Relaxed structures from a DFT study of an adatom of Y on free-standing monolayer 1T-SnS2

They can include metastable forms and reference structures, such as a clean host or a free molecule. Learned potentials proposed many of the starting structures, and made any amorphous part.

A slab (S72Sn36Y, charge +2, net moment 1 μB), relaxed in r2SCAN+rVV10:
109
Lattice="21.931 0 0 -10.9655 18.9928 0 0 0 19" pbc="T T F"
S 1.918 1.1 7.4
S 5.509 1.067 7.421
S 9.146 1.056 7.432
S 12.785 1.056 7.429
S 16.423 1.067 7.414
S 20.017 1.1 7.396
S 3.686 4.23 7.405
S 7.332 4.229 7.412
S 10.965 4.223 7.422
S 14.599 4.23 7.407
S 18.248 4.231 7.399
S -1.821 7.378 7.418
S 1.824 7.377 7.42
S 5.494 7.392 7.414
S 9.143 7.386 7.42
S 12.789 7.387 7.419
S 16.438 7.393 7.411
S 7.314 10.547 7.426
S 10.966 10.534 7.42
S 14.618 10.548 7.426
S -3.658 10.557 7.424
S 0.001 10.554 7.425
S 3.66 10.556 7.425
S -5.49 13.731 7.449
S -1.831 13.723 7.441
S 1.831 13.722 7.439
S 5.491 13.73 7.446
S 9.142 13.689 7.429
S 12.791 13.69 7.43
S 10.967 16.777 7.414
S 0 16.884 7.442
S 3.668 16.881 7.447
S 0.002 4.173 7.47
S -7.348 16.902 7.501
S -3.667 16.882 7.452
S 7.351 16.901 7.496
Sn 0.001 0 8.501
Sn 3.757 0.03 8.901
Sn 7.352 0.001 8.906
Sn 10.966 -0.001 8.906
Sn 14.581 0.001 8.9
Sn 18.176 0.03 8.895
Sn 1.905 3.237 8.881
Sn 5.536 3.196 8.876
Sn 9.154 3.173 8.896
Sn 12.779 3.173 8.893
Sn 16.396 3.196 8.87
Sn 20.027 3.238 8.877
Sn 7.325 6.34 8.888
Sn 10.966 6.331 8.893
Sn 14.608 6.34 8.885
Sn -3.676 6.366 8.875
Sn 0.001 6.363 8.899
Sn 3.677 6.366 8.879
Sn -5.481 9.497 8.889
Sn -1.827 9.507 8.886
Sn 1.829 9.507 8.887
Sn 5.483 9.497 8.89
Sn 9.137 9.48 8.895
Sn 12.795 9.479 8.895
Sn -7.29 12.626 8.905
Sn 7.292 12.626 8.903
Sn 10.966 12.601 8.893
Sn -3.645 12.657 8.904
Sn 0.001 12.662 8.903
Sn 3.647 12.657 8.902
Sn 9.115 15.725 8.908
Sn 12.818 15.725 8.911
Sn -5.454 15.812 8.936
Sn -1.818 15.822 8.913
Sn 1.819 15.822 8.91
Sn 5.456 15.812 8.931
S 16.449 5.277 10.345
S 3.653 2.116 10.358
S 7.311 2.118 10.363
S 10.967 2.111 10.369
S 14.623 2.118 10.357
S 18.279 2.115 10.352
S -1.846 5.29 10.355
S 1.846 5.29 10.358
S 5.484 5.278 10.35
S 9.138 5.278 10.361
S 12.796 5.277 10.359
S -3.652 8.445 10.355
S 0.001 8.445 10.362
S 3.654 8.446 10.357
S 7.306 8.441 10.361
S 10.966 8.439 10.363
S 14.627 8.439 10.36
S -5.474 11.597 10.372
S -1.825 11.601 10.368
S 1.827 11.602 10.368
S 5.476 11.598 10.371
S 9.139 11.601 10.367
S 12.792 11.6 10.368
S -7.308 14.747 10.39
S 7.309 14.748 10.387
S -3.647 14.765 10.391
S 0.002 14.767 10.38
S 3.65 14.766 10.388
S 10.965 14.772 10.377
S -1.82 17.936 10.382
S 1.823 17.936 10.379
S -5.461 17.952 10.387
S 5.463 17.952 10.381
S 0 2.306 10.503
S -8.972 17.845 10.524
S 8.972 17.845 10.521
Y -0.001 0.01 11.604

A slab (S72Sn36Y, net moment 1 μB), relaxed in r2SCAN+rVV10:
109
Lattice="21.931 0 0 -10.9655 18.9928 0 0 0 19" pbc="T T F"
S 1.952 1.13 7.536
S 9.14 1.06 7.545
S 12.791 1.055 7.544
S 19.976 1.119 7.52
S 7.322 4.227 7.55
S 10.96 4.227 7.546
S 5.487 7.388 7.545
S 9.141 7.379 7.546
S 12.791 7.386 7.547
S 16.445 7.382 7.548
S 7.308 10.55 7.542
S 10.974 10.546 7.549
S -3.649 10.554 7.537
S -0.006 10.556 7.537
S 3.662 10.555 7.534
S 14.614 10.552 7.548
S -1.826 13.711 7.536
S 1.828 13.719 7.536
S 10.954 16.742 7.522
S 0.007 16.887 7.534
S 5.493 1.05 7.579
S 16.435 1.067 7.575
S 0.011 4.204 7.63
S 3.655 4.233 7.578
S 14.62 4.23 7.55
S 18.256 4.234 7.579
S -1.822 7.383 7.558
S 1.821 7.376 7.555
S -5.484 13.726 7.558
S 5.486 13.72 7.55
S 9.139 13.703 7.573
S 12.796 13.697 7.579
S -7.318 16.899 7.63
S -3.669 16.882 7.556
S 3.657 16.885 7.551
S 7.34 16.899 7.625
Sn 21.927 0 8.573
Sn 7.342 -0.002 9.023
Sn 10.965 -0.001 9.007
Sn 14.588 0.001 9.02
Sn 5.513 3.183 9.035
Sn 9.145 3.17 9.019
Sn 12.783 3.173 9.019
Sn 16.415 3.188 9.035
Sn 7.317 6.336 9.019
Sn 10.965 6.332 9.016
Sn 14.611 6.338 9.021
Sn -3.67 6.361 9.026
Sn 3.669 6.361 9.023
Sn -5.481 9.499 9.012
Sn -1.828 9.506 9.008
Sn 1.827 9.505 9.005
Sn 5.481 9.498 9.007
Sn 9.138 9.486 9.018
Sn 12.794 9.487 9.02
Sn -7.293 12.636 9.026
Sn 7.294 12.634 9.018
Sn 10.967 12.624 9.033
Sn -3.648 12.658 9.008
Sn 0 12.663 9
Sn 3.649 12.659 9.003
Sn -1.821 15.824 9.006
Sn 1.821 15.825 9.004
Sn 5.46 15.816 9.044
Sn 3.725 0.01 9.085
Sn 18.206 0.015 9.071
Sn 1.871 3.223 9.082
Sn 20.06 3.221 9.08
Sn -0.001 6.359 9.051
Sn -5.46 15.814 9.052
Sn 9.114 15.76 9.07
Sn 12.819 15.764 9.08
S 3.656 2.115 10.539
S 7.332 2.11 10.496
S 10.959 2.106 10.483
S 14.61 2.113 10.494
S 18.253 2.109 10.534
S -1.866 5.34 10.519
S 1.864 5.335 10.516
S 5.492 5.296 10.496
S 9.142 5.279 10.485
S 12.785 5.286 10.487
S 16.435 5.287 10.497
S 7.302 8.441 10.482
S 10.97 8.432 10.486
S 14.615 8.44 10.487
S -3.655 8.456 10.486
S -0.007 8.463 10.494
S 3.665 8.458 10.482
S -5.472 11.601 10.486
S -1.822 11.61 10.475
S 1.824 11.617 10.472
S 5.47 11.596 10.479
S 9.133 11.597 10.493
S 12.796 11.591 10.496
S -7.273 14.709 10.519
S 7.291 14.71 10.508
S -3.642 14.758 10.494
S 0.006 14.766 10.472
S 3.63 14.76 10.489
S 10.949 14.757 10.533
S -5.413 17.938 10.518
S -1.81 17.94 10.483
S 1.812 17.933 10.48
S 5.418 17.953 10.509
S 8.821 17.752 10.739
S 0.016 2.466 10.753
S -8.828 17.776 10.756
Y 21.923 -0.001 11.48

A slab (S72Sn36Y, net moment 1 μB), relaxed in r2SCAN+rVV10:
109
Lattice="21.931 0 0 -10.9655 18.9928 0 0 0 19" pbc="T T F"
S 1.941 1.134 7.518
S 9.137 1.061 7.543
S 19.984 1.138 7.529
S 7.318 4.216 7.544
S 10.969 4.223 7.547
S -1.831 7.381 7.55
S 1.828 7.382 7.545
S 5.482 7.389 7.537
S 9.148 7.389 7.542
S 12.786 7.387 7.546
S 16.449 7.387 7.546
S -3.657 10.542 7.531
S -0.001 10.549 7.53
S 3.656 10.545 7.528
S 10.965 10.541 7.549
S 14.618 10.548 7.544
S 7.314 10.55 7.542
S -5.491 13.728 7.55
S -1.821 13.72 7.53
S 1.822 13.722 7.532
S 10.965 16.739 7.534
S 0.002 16.877 7.534
S 5.502 1.065 7.571
S 12.8 1.062 7.552
S 16.429 1.066 7.589
S -0.003 4.185 7.623
S 3.668 4.226 7.568
S 14.615 4.215 7.557
S 18.261 4.225 7.583
S 5.491 13.731 7.555
S 9.128 13.71 7.577
S 12.802 13.711 7.576
S -7.332 16.882 7.622
S -3.662 16.881 7.55
S 3.665 16.883 7.562
S 7.329 16.885 7.634
Sn -0.001 0.003 8.576
Sn 7.341 0 9.018
Sn 10.966 -0.001 9.011
Sn 14.591 0 9.034
Sn 5.515 3.183 9.028
Sn 9.147 3.171 9.016
Sn 12.784 3.171 9.025
Sn 16.415 3.184 9.046
Sn 7.32 6.336 9.012
Sn 10.966 6.332 9.016
Sn 14.612 6.336 9.022
Sn -3.671 6.357 9.023
Sn 0.001 6.356 9.039
Sn 3.671 6.357 9.013
Sn -5.481 9.498 9.006
Sn -1.828 9.503 9.001
Sn 1.828 9.503 8.997
Sn 5.481 9.498 9.001
Sn 9.138 9.489 9.015
Sn 12.793 9.489 9.017
Sn -7.294 12.637 9.02
Sn 7.293 12.637 9.023
Sn 10.965 12.63 9.037
Sn -3.649 12.659 9
Sn 0 12.662 8.992
Sn 3.648 12.659 9.002
Sn -5.459 15.816 9.042
Sn -1.82 15.824 9.002
Sn 1.821 15.824 9.007
Sn 3.725 0.008 9.072
Sn 18.208 0.011 9.09
Sn 1.873 3.219 9.066
Sn 20.058 3.22 9.08
Sn 5.46 15.815 9.052
Sn 9.112 15.76 9.081
Sn 12.82 15.763 9.079
S 3.662 2.131 10.527
S 7.324 2.116 10.489
S 10.963 2.117 10.486
S 14.604 2.117 10.505
S 18.272 2.132 10.546
S -1.869 5.328 10.513
S 1.873 5.324 10.504
S 5.488 5.284 10.487
S 9.148 5.278 10.482
S 12.781 5.278 10.489
S 16.443 5.288 10.501
S 7.308 8.449 10.477
S 10.964 8.438 10.483
S -3.658 8.459 10.479
S 0.002 8.469 10.484
S 3.659 8.457 10.473
S 14.623 8.452 10.483
S -5.475 11.592 10.479
S -1.817 11.607 10.466
S 1.817 11.605 10.466
S 5.474 11.59 10.478
S 9.125 11.588 10.495
S 12.806 11.59 10.495
S -7.276 14.713 10.512
S 7.278 14.711 10.518
S -3.635 14.77 10.486
S -0.001 14.766 10.469
S 3.635 14.768 10.493
S 10.966 14.772 10.539
S -5.409 17.938 10.511
S -1.818 17.931 10.48
S 1.815 17.93 10.488
S 5.409 17.936 10.527
S 0.004 2.484 10.743
S -8.837 17.748 10.749
S 8.846 17.748 10.757
Y 0.005 0.01 11.482

A slab (S72Sn36Y, net moment 1 μB), relaxed in r2SCAN+rVV10:
109
Lattice="21.931 0 0 -10.9655 18.9928 0 0 0 19" pbc="T T F"
S 1.956 1.129 7.543
S 12.787 1.051 7.548
S 19.977 1.119 7.52
S 10.958 4.224 7.549
S 14.619 4.23 7.548
S 9.138 7.376 7.547
S 12.791 7.385 7.546
S 7.304 10.547 7.546
S 10.974 10.545 7.546
S 3.659 10.553 7.549
S 10.956 16.742 7.518
S 5.495 1.048 7.591
S 9.139 1.056 7.558
S 16.433 1.065 7.571
S 0.013 4.206 7.64
S 3.656 4.234 7.591
S 7.32 4.225 7.559
S 18.26 4.236 7.581
S -1.819 7.384 7.572
S 1.82 7.376 7.573
S 5.484 7.386 7.556
S 16.447 7.383 7.552
S -3.646 10.556 7.553
S -0.005 10.557 7.558
S 14.618 10.552 7.551
S -5.479 13.725 7.571
S -1.825 13.709 7.558
S 1.825 13.716 7.554
S 5.481 13.716 7.555
S 9.138 13.7 7.569
S 12.799 13.696 7.578
S -7.314 16.9 7.638
S -3.666 16.88 7.573
S 0.004 16.884 7.551
S 3.653 16.881 7.557
S 7.337 16.898 7.62
Sn 21.928 -0.002 8.572
Sn 14.588 0 9.021
Sn 5.512 3.182 9.047
Sn 9.145 3.169 9.027
Sn 12.784 3.171 9.02
Sn 16.415 3.186 9.031
Sn 7.317 6.334 9.026
Sn 10.965 6.33 9.015
Sn 14.612 6.336 9.02
Sn -3.67 6.359 9.032
Sn 3.669 6.359 9.038
Sn -5.481 9.497 9.02
Sn -1.828 9.504 9.027
Sn 1.827 9.503 9.026
Sn 5.481 9.496 9.017
Sn 9.139 9.485 9.017
Sn 12.794 9.485 9.018
Sn -7.293 12.635 9.03
Sn 7.294 12.633 9.018
Sn 10.967 12.623 9.028
Sn -3.648 12.657 9.026
Sn 0 12.661 9.024
Sn 3.649 12.657 9.017
Sn -1.821 15.823 9.026
Sn 1.821 15.824 9.018
Sn 5.46 15.814 9.046
Sn -3.624 18.99 9.039
Sn 0 18.991 9.02
Sn 3.726 0.009 9.093
Sn 18.205 0.013 9.066
Sn 1.871 3.221 9.093
Sn 20.06 3.22 9.083
Sn -0.001 6.357 9.067
Sn -5.46 15.813 9.065
Sn 9.114 15.76 9.063
Sn 12.819 15.763 9.081
S 3.657 2.111 10.55
S 7.333 2.111 10.508
S 10.962 2.107 10.49
S 14.611 2.113 10.494
S 18.253 2.104 10.532
S -1.868 5.336 10.528
S 1.863 5.333 10.531
S 5.495 5.295 10.508
S 9.145 5.28 10.489
S 12.786 5.286 10.486
S 16.433 5.284 10.497
S 7.306 8.44 10.488
S 10.971 8.431 10.484
S 14.613 8.437 10.488
S -3.659 8.452 10.498
S -0.008 8.459 10.513
S 3.669 8.456 10.498
S -5.476 11.598 10.496
S -1.825 11.608 10.496
S 1.827 11.616 10.492
S 5.475 11.596 10.488
S 9.135 11.597 10.49
S 12.793 11.589 10.495
S -7.277 14.706 10.525
S 7.293 14.71 10.506
S -3.644 14.756 10.512
S 0.008 14.766 10.493
S 3.635 14.76 10.499
S 10.947 14.755 10.529
S -5.415 17.938 10.53
S -1.808 17.941 10.499
S 1.814 17.935 10.49
S 5.42 17.952 10.508
S 8.815 17.749 10.734
S 0.012 2.461 10.76
S -8.828 17.772 10.759
Y 10.954 18.986 11.482

A slab (S72Sn36Y, charge +1), relaxed in r2SCAN+rVV10:
109
Lattice="21.931 0 0 -10.9655 18.9928 0 0 0 19" pbc="T T F"
S 1.953 1.128 7.519
S 9.142 1.059 7.515
S 12.793 1.059 7.518
S 19.978 1.128 7.522
S 7.317 4.224 7.516
S 10.967 4.221 7.511
S 14.616 4.224 7.521
S -1.818 7.379 7.531
S 1.819 7.379 7.53
S 5.488 7.387 7.514
S 9.139 7.386 7.509
S 12.794 7.386 7.511
S 16.445 7.386 7.517
S 0.001 10.55 7.511
S 7.313 10.549 7.515
S 10.966 10.545 7.516
S 14.62 10.548 7.514
S -3.655 10.551 7.508
S 3.657 10.552 7.508
S -5.484 13.729 7.528
S -1.828 13.719 7.51
S 1.831 13.719 7.512
S 5.486 13.73 7.532
S 10.966 16.739 7.52
S -3.665 16.879 7.529
S 0.002 16.884 7.509
S 3.668 16.88 7.533
S 5.49 1.063 7.553
S 16.443 1.063 7.559
S 0 4.19 7.615
S 3.665 4.223 7.554
S 18.267 4.223 7.558
S 9.141 13.709 7.555
S 12.79 13.708 7.553
S -7.336 16.899 7.612
S 7.338 16.899 7.616
Sn 0.001 0.001 8.577
Sn 7.345 0 8.993
Sn 10.967 -0.001 8.979
Sn 14.588 0 8.999
Sn 5.52 3.188 9.003
Sn 9.149 3.172 8.984
Sn 12.784 3.172 8.987
Sn 16.413 3.187 9.009
Sn 7.321 6.337 8.983
Sn 10.966 6.331 8.977
Sn 14.612 6.337 8.986
Sn -3.671 6.36 8.997
Sn 0.001 6.36 9.025
Sn 3.672 6.36 8.995
Sn -5.481 9.497 8.978
Sn -1.827 9.505 8.979
Sn 1.829 9.505 8.978
Sn 5.482 9.498 8.977
Sn 9.139 9.485 8.983
Sn 12.794 9.485 8.984
Sn -7.293 12.634 8.993
Sn 7.294 12.634 8.996
Sn 10.966 12.619 9.004
Sn -3.648 12.658 8.977
Sn 0.001 12.662 8.974
Sn 3.649 12.658 8.979
Sn -5.458 15.814 9.023
Sn -1.819 15.824 8.978
Sn 1.821 15.824 8.98
Sn 5.459 15.814 9.028
Sn 3.728 0.013 9.058
Sn 18.206 0.013 9.063
Sn 1.875 3.221 9.059
Sn 20.058 3.221 9.063
Sn 9.114 15.759 9.06
Sn 12.818 15.76 9.058
S 9.144 5.279 10.448
S 12.788 5.28 10.45
S 7.31 8.442 10.449
S 10.966 8.436 10.448
S 14.622 8.443 10.45
S -1.824 11.609 10.445
S 1.826 11.609 10.445
S 0 14.769 10.445
S 3.668 2.117 10.508
S 7.327 2.119 10.463
S 10.965 2.11 10.45
S 14.605 2.119 10.468
S 18.265 2.118 10.513
S -1.862 5.33 10.492
S 1.865 5.329 10.49
S 5.499 5.286 10.463
S 16.434 5.287 10.467
S -3.66 8.461 10.454
S 0.001 8.464 10.465
S 3.661 8.46 10.453
S -5.469 11.594 10.452
S 5.47 11.593 10.454
S 9.138 11.589 10.463
S 12.795 11.589 10.463
S -7.282 14.715 10.488
S 7.284 14.715 10.492
S -3.635 14.761 10.463
S 3.637 14.761 10.466
S 10.967 14.759 10.509
S -5.418 17.943 10.488
S -1.809 17.934 10.453
S 1.809 17.933 10.456
S 5.42 17.942 10.494
S 0.001 2.468 10.728
S -8.828 17.759 10.725
S 8.83 17.759 10.728
Y 0.002 0 11.492

A slab (S72Sn36Y, charge +2, net moment 1 μB), relaxed in HSE06:
109
Lattice="21.9573 0 0 -10.9787 19.0156 0 0 0 19" pbc="T T F"
S 1.92 1.109 7.419
S 5.509 1.073 7.428
S 9.155 1.059 7.422
S 12.805 1.059 7.425
S 16.449 1.072 7.434
S 20.036 1.109 7.421
S 3.683 4.237 7.431
S 7.335 4.236 7.413
S 10.979 4.228 7.415
S 14.623 4.235 7.415
S 18.274 4.236 7.432
S -1.822 7.383 7.449
S 1.822 7.383 7.45
S 5.493 7.399 7.427
S 9.15 7.395 7.417
S 12.807 7.394 7.416
S 16.464 7.398 7.426
S 10.978 10.546 7.413
S -3.659 10.564 7.434
S 0 10.561 7.441
S 3.66 10.565 7.436
S 7.318 10.56 7.427
S 14.639 10.559 7.423
S -5.497 13.747 7.445
S -1.832 13.735 7.437
S 1.833 13.735 7.44
S 9.152 13.71 7.432
S 12.805 13.709 7.428
S 10.978 16.799 7.421
S -3.675 16.903 7.444
S 0.001 16.903 7.432
S 3.676 16.903 7.45
S 0 4.177 7.51
S 5.497 13.748 7.45
S -7.363 16.929 7.51
S 7.363 16.928 7.515
Sn 0 0.001 8.488
Sn 3.762 0.032 8.901
Sn 7.361 0.002 8.883
Sn 10.979 0 8.878
Sn 14.598 0.002 8.89
Sn 18.197 0.032 8.907
Sn 1.907 3.243 8.902
Sn 5.544 3.201 8.873
Sn 9.165 3.177 8.873
Sn 12.793 3.177 8.875
Sn 16.414 3.201 8.876
Sn 20.05 3.243 8.902
Sn 7.334 6.349 8.876
Sn 10.979 6.339 8.872
Sn 14.624 6.349 8.876
Sn -3.681 6.374 8.889
Sn 0 6.371 8.92
Sn 3.681 6.374 8.889
Sn -5.488 9.508 8.88
Sn -1.829 9.519 8.891
Sn 1.83 9.519 8.892
Sn 5.489 9.509 8.883
Sn 9.147 9.491 8.876
Sn 12.81 9.491 8.873
Sn -7.299 12.641 8.884
Sn 7.3 12.642 8.89
Sn 10.979 12.615 8.872
Sn -3.65 12.672 8.887
Sn 0 12.678 8.89
Sn 3.651 12.672 8.891
Sn 9.125 15.744 8.907
Sn 12.832 15.742 8.901
Sn -5.462 15.831 8.916
Sn -1.82 15.842 8.886
Sn 1.821 15.842 8.889
Sn 5.462 15.831 8.923
S 3.664 2.115 10.348
S 7.325 2.118 10.33
S 10.978 2.113 10.33
S 14.632 2.119 10.334
S 5.498 5.284 10.333
S 9.152 5.283 10.326
S 12.806 5.284 10.327
S 16.46 5.285 10.334
S 10.98 8.45 10.326
S -3.663 8.462 10.344
S 3.663 8.461 10.345
S 7.32 8.452 10.333
S 14.638 8.453 10.331
S -5.483 11.616 10.341
S -1.829 11.623 10.344
S 1.828 11.622 10.346
S 5.483 11.614 10.345
S 9.152 11.613 10.333
S 12.807 11.614 10.33
S -0.001 14.79 10.343
S 10.981 14.785 10.35
S -1.821 17.958 10.339
S 1.819 17.958 10.343
S 18.295 2.117 10.351
S -1.852 5.3 10.36
S 1.853 5.3 10.36
S 0 8.462 10.358
S -7.314 14.762 10.357
S -3.65 14.785 10.353
S 3.65 14.785 10.358
S 7.315 14.761 10.363
S -5.462 17.97 10.357
S 5.462 17.97 10.363
S 0.001 2.306 10.511
S -8.984 17.865 10.51
S 8.983 17.863 10.515
Y 0.003 0.002 11.587

A slab (S72Sn36Y, charge +1), relaxed in HSE06:
109
Lattice="21.9573 0 0 -10.9787 19.0156 0 0 0 19" pbc="T T F"
S 1.96 1.13 7.537
S 9.151 1.06 7.546
S 12.805 1.06 7.542
S 20.001 1.13 7.532
S 7.328 4.23 7.549
S 10.978 4.227 7.543
S 14.63 4.231 7.543
S 5.495 7.394 7.546
S 9.15 7.394 7.544
S 12.807 7.395 7.543
S 16.464 7.396 7.543
S -3.66 10.564 7.537
S 0.001 10.562 7.537
S 3.662 10.563 7.535
S 7.323 10.559 7.545
S 10.98 10.555 7.548
S 14.636 10.561 7.546
S -1.831 13.735 7.539
S 1.832 13.734 7.536
S 10.981 16.753 7.536
S -0.001 16.904 7.536
S 5.497 1.063 7.584
S 16.461 1.063 7.575
S 0.002 4.194 7.637
S 3.671 4.227 7.583
S 18.289 4.229 7.576
S -1.82 7.388 7.555
S 1.823 7.387 7.556
S -5.491 13.745 7.56
S 5.492 13.743 7.553
S 9.154 13.723 7.58
S 12.807 13.724 7.583
S -7.345 16.918 7.642
S -3.67 16.899 7.56
S 3.67 16.898 7.552
S 7.348 16.917 7.634
Sn 0.001 0 8.563
Sn 7.353 -0.001 9.01
Sn 14.606 -0.001 9.001
Sn 5.528 3.191 9.017
Sn 9.16 3.175 9.002
Sn 12.799 3.175 8.998
Sn 16.431 3.191 9.009
Sn 7.33 6.344 9.002
Sn 10.98 6.338 8.997
Sn 14.629 6.345 8.998
Sn -3.675 6.368 9.003
Sn 0.001 6.367 9.034
Sn 3.676 6.367 9.008
Sn -5.487 9.509 8.991
Sn -1.829 9.516 8.989
Sn 1.831 9.516 8.989
Sn 5.489 9.508 8.992
Sn 9.15 9.496 9.001
Sn 12.81 9.496 9.001
Sn -7.301 12.649 9.009
Sn 7.303 12.648 9.005
Sn 10.98 12.633 9.015
Sn -3.652 12.673 8.991
Sn 0.001 12.677 8.986
Sn 3.653 12.672 8.987
Sn -5.464 15.832 9.04
Sn -1.822 15.842 8.991
Sn 1.823 15.842 8.987
Sn 5.466 15.832 9.03
Sn 0.001 19.014 8.991
Sn 3.73 0.012 9.072
Sn 18.228 0.012 9.063
Sn 1.876 3.224 9.07
Sn 20.083 3.224 9.065
Sn 9.126 15.779 9.066
Sn 12.834 15.779 9.072
S 10.981 2.11 10.448
S 12.806 5.284 10.448
S -3.663 8.468 10.448
S 14.641 8.451 10.448
S -1.826 11.622 10.442
S 1.828 11.622 10.44
S 5.477 11.609 10.449
S 0.002 14.787 10.441
S 1.814 17.954 10.447
S 3.67 2.119 10.504
S 7.335 2.12 10.463
S 14.626 2.119 10.456
S 18.288 2.118 10.497
S -1.865 5.335 10.481
S 1.865 5.335 10.484
S 5.503 5.291 10.463
S 9.155 5.284 10.451
S 16.456 5.29 10.456
S 10.98 8.446 10.451
S 0.001 8.473 10.459
S 3.664 8.47 10.45
S 7.318 8.453 10.45
S -5.475 11.607 10.452
S 9.148 11.605 10.461
S 12.81 11.604 10.462
S -7.291 14.733 10.487
S 7.291 14.733 10.48
S -3.639 14.778 10.463
S 3.642 14.779 10.456
S 10.978 14.778 10.503
S -5.425 17.963 10.488
S -1.81 17.954 10.451
S 5.427 17.963 10.478
S -0.001 2.474 10.723
S -8.837 17.779 10.727
S 8.836 17.779 10.72
Y -0.002 0 11.468

A slab (S72Sn36Y, charge -1), relaxed in r2SCAN+rVV10:
109
Lattice="21.931 0 0 -10.9655 18.9928 0 0 0 19" pbc="T T F"
S 1.959 1.104 7.527
S 10.991 16.745 7.528
S 9.14 1.047 7.566
S 16.437 1.033 7.6
S 5.501 1.068 7.597
S 12.792 1.058 7.567
S 19.98 1.129 7.555
S 3.684 4.243 7.606
S 7.302 4.235 7.575
S 10.977 4.231 7.568
S 14.603 4.229 7.569
S 18.288 4.241 7.598
S -1.82 7.371 7.579
S 1.825 7.384 7.585
S 5.483 7.375 7.575
S 9.14 7.386 7.572
S 12.789 7.372 7.566
S 16.447 7.388 7.565
S 10.948 10.55 7.573
S -3.667 10.559 7.557
S 0.013 10.563 7.562
S 3.641 10.559 7.563
S 7.321 10.557 7.575
S 14.63 10.554 7.564
S -5.485 13.708 7.572
S -1.827 13.719 7.561
S 1.823 13.702 7.561
S 5.484 13.723 7.584
S 9.13 13.683 7.602
S 12.794 13.697 7.593
S -7.343 16.9 7.641
S -3.646 16.891 7.574
S -0.014 16.889 7.558
S 3.673 16.885 7.58
S -0.023 4.214 7.651
S 7.304 16.904 7.651
Sn -10.957 18.989 8.575
Sn 7.343 0.003 9.044
Sn 10.966 -0.001 9.032
Sn 9.147 3.173 9.043
Sn 12.788 3.169 9.04
Sn 7.319 6.338 9.048
Sn 10.967 6.331 9.04
Sn 14.616 6.334 9.039
Sn -3.667 6.359 9.045
Sn -5.48 9.498 9.03
Sn -1.826 9.504 9.031
Sn 1.829 9.505 9.036
Sn 5.481 9.499 9.041
Sn 9.137 9.487 9.047
Sn 12.792 9.486 9.041
Sn -7.295 12.634 9.041
Sn -3.65 12.659 9.029
Sn 0 12.663 9.027
Sn 3.649 12.658 9.035
Sn -1.821 15.826 9.03
Sn 1.822 15.824 9.032
Sn 3.626 18.99 9.048
Sn 3.725 0.014 9.089
Sn 18.208 0.007 9.113
Sn 1.868 3.219 9.108
Sn 5.513 3.187 9.063
Sn 16.424 3.179 9.057
Sn 20.062 3.222 9.109
Sn 0.003 6.357 9.077
Sn 3.669 6.359 9.056
Sn 7.293 12.637 9.055
Sn 10.962 12.627 9.059
Sn -5.461 15.816 9.067
Sn 5.461 15.814 9.077
Sn 9.112 15.765 9.106
Sn 12.817 15.76 9.086
S 7.318 2.108 10.52
S 10.979 2.104 10.507
S 14.59 2.104 10.52
S -1.867 5.342 10.542
S 5.497 5.288 10.527
S 9.15 5.295 10.513
S 12.79 5.278 10.507
S 16.44 5.307 10.519
S 7.325 8.436 10.517
S 10.956 8.425 10.512
S 14.635 8.436 10.505
S -3.673 8.453 10.507
S 0.015 8.459 10.522
S 3.65 8.451 10.516
S -5.472 11.594 10.504
S -1.823 11.624 10.499
S 1.822 11.611 10.503
S 5.473 11.608 10.516
S 9.134 11.589 10.525
S 12.801 11.603 10.517
S -7.298 14.701 10.53
S 7.262 14.701 10.55
S -3.623 14.756 10.516
S -0.012 14.761 10.5
S 3.649 14.754 10.522
S -1.811 17.934 10.506
S 1.81 17.948 10.509
S 5.407 17.937 10.545
S -5.415 17.964 10.533
S 3.692 2.096 10.564
S 18.281 2.113 10.569
S 1.867 5.354 10.551
S 10.999 14.75 10.561
S -0.034 2.464 10.791
S -8.804 17.74 10.762
S 8.826 17.791 10.792
Y -10.947 18.987 11.473
